Relaxed crystal structures

PdAl (R-3), relaxed in r2SCAN:
{"group": "R-3", "cell": {"a": 15.638, "c": 5.276}, "sites": [["Pd", "3a", 0, 0, 0], ["Pd", "18f", 0.0133, 0.43, 0.3314], ["Pd", "18f", 0.0679, 0.8896, 0.3348], ["Al", "3b", 0, 0, 0.5], ["Al", "18f", 0.014, 0.4296, 0.8317], ["Al", "18f", 0.0688, 0.8889, 0.8333]]}

Pd2GaAl (P21), relaxed in r2SCAN:
{"group": "P2_1", "cell": {"a": 4.877, "b": 4.897, "c": 4.868, "beta": 89.88}, "sites": [["Pd", "2a", 0.1452, 0.146, 0.8941], ["Pd", "2a", 0.3529, 0.8562, 0.3955], ["Al", "2a", 0.8443, 0.8468, 0.5927], ["Ga", "2a", 0.659, 0.1577, 0.0967]]}

Pd2GaAl (P21), relaxed in r2SCAN:
{"group": "P2_1", "cell": {"a": 9.756, "b": 4.89, "c": 4.878, "beta": 89.84}, "sites": [["Pd", "2a", 0.0717, 0.146, 0.8964], ["Pd", "2a", 0.1749, 0.8541, 0.3961], ["Pd", "2a", 0.3204, 0.3551, 0.6042], ["Pd", "2a", 0.4265, 0.6441, 0.1067], ["Al", "2a", 0.0769, 0.346, 0.4076], ["Al", "2a", 0.1712, 0.6556, 0.9043], ["Ga", "2a", 0.3261, 0.1569, 0.0911], ["Ga", "2a", 0.4199, 0.8417, 0.5969]]}

Pd4InGaAl2 (P21), relaxed in r2SCAN:
{"group": "P2_1", "cell": {"a": 9.988, "b": 4.965, "c": 4.958, "beta": 88.73}, "sites": [["Pd", "2a", 0.0702, 0.146, 0.8934], ["Pd", "2a", 0.1659, 0.8561, 0.3833], ["Pd", "2a", 0.3048, 0.356, 0.5966], ["Pd", "2a", 0.419, 0.634, 0.0862], ["Al", "2a", 0.0736, 0.3463, 0.4023], ["Al", "2a", 0.1654, 0.6579, 0.8998], ["Ga", "2a", 0.3207, 0.1579, 0.0806], ["In", "2a", 0.4189, 0.8522, 0.5839]]}

PdPt3Ga2Al2 (P21), relaxed in r2SCAN:
{"group": "P2_1", "cell": {"a": 9.791, "b": 4.893, "c": 4.888, "beta": 89.57}, "sites": [["Pt", "2a", 0.0742, 0.152, 0.8998], ["Pt", "2a", 0.1734, 0.8465, 0.3999], ["Pt", "2a", 0.3244, 0.3529, 0.602], ["Pd", "2a", 0.4254, 0.6472, 0.0997], ["Al", "2a", 0.0784, 0.3448, 0.4063], ["Al", "2a", 0.1703, 0.6565, 0.903], ["Ga", "2a", 0.3272, 0.1564, 0.0915], ["Ga", "2a", 0.4219, 0.8429, 0.5946]]}

Pd2InAl (P21), relaxed in LDA:
{"group": "P2_1", "cell": {"a": 10.011, "b": 4.983, "c": 4.971, "beta": 89.43}, "sites": [["Pd", "2a", 0.0653, 0.1386, 0.8904], ["Pd", "2a", 0.1615, 0.8442, 0.3951], ["Pd", "2a", 0.3026, 0.3673, 0.5962], ["Pd", "2a", 0.4184, 0.646, 0.0934], ["Al", "2a", 0.0732, 0.3354, 0.4056], ["Al", "2a", 0.1637, 0.6556, 0.9034], ["In", "2a", 0.3204, 0.1558, 0.086], ["In", "2a", 0.4187, 0.8548, 0.5878]]}

Pd2InAl (P21), relaxed in r2SCAN:
{"group": "P2_1", "cell": {"a": 10.17, "b": 5.051, "c": 5.041, "beta": 89.62}, "sites": [["Pd", "2a", 0.0653, 0.1386, 0.8916], ["Pd", "2a", 0.1609, 0.8447, 0.3948], ["Pd", "2a", 0.3016, 0.3672, 0.5962], ["Pd", "2a", 0.418, 0.6471, 0.0933], ["Al", "2a", 0.072, 0.3365, 0.407], ["Al", "2a", 0.1622, 0.6542, 0.902], ["In", "2a", 0.3195, 0.1568, 0.0863], ["In", "2a", 0.4183, 0.8546, 0.5886]]}

Pd4InAl3 (P21), relaxed in r2SCAN:
{"group": "P2_1", "cell": {"a": 19.98, "b": 4.96, "c": 4.937, "beta": 89.76}, "sites": [["Pd", "2a", 0.0359, 0.146, 0.8951], ["Pd", "2a", 0.0843, 0.8521, 0.3946], ["Pd", "2a", 0.1557, 0.353, 0.602], ["Pd", "2a", 0.2043, 0.6455, 0.1], ["Pd", "2a", 0.2744, 0.1476, 0.8895], ["Pd", "2a", 0.3226, 0.8519, 0.3935], ["Pd", "2a", 0.3958, 0.3756, 0.5882], ["Pd", "2a", 0.4588, 0.6458, 0.0862], ["Al", "2a", 0.0377, 0.3432, 0.4032], ["Al", "2a", 0.0821, 0.6551, 0.9028], ["Al", "2a", 0.1574, 0.1555, 0.0942], ["Al", "2a", 0.2022, 0.8434, 0.5925], ["Al", "2a", 0.2772, 0.3454, 0.4024], ["Al", "2a", 0.323, 0.6578, 0.8995], ["In", "2a", 0.4051, 0.1564, 0.0795], ["In", "2a", 0.4574, 0.8632, 0.5815]]}

Pd2GaAl (R-3), relaxed in r2SCAN:
{"group": "R-3", "cell": {"a": 15.703, "c": 10.566}, "sites": [["Al", "3a", 0, 0, 0], ["Ga", "3b", 0, 0, 0.5], ["Pd", "6c", 0, 0, 0.2482], ["Pd", "18f", 0.9861, 0.5698, 0.9162], ["Pd", "18f", 0.9878, 0.5704, 0.4152], ["Pd", "18f", 0.9319, 0.1097, 0.9182], ["Pd", "18f", 0.9323, 0.1112, 0.4173], ["Al", "18f", 0.9857, 0.5703, 0.1666], ["Ga", "18f", 0.9862, 0.5709, 0.6666], ["Al", "18f", 0.9312, 0.1107, 0.1659], ["Ga", "18f", 0.9305, 0.1112, 0.6672]]}
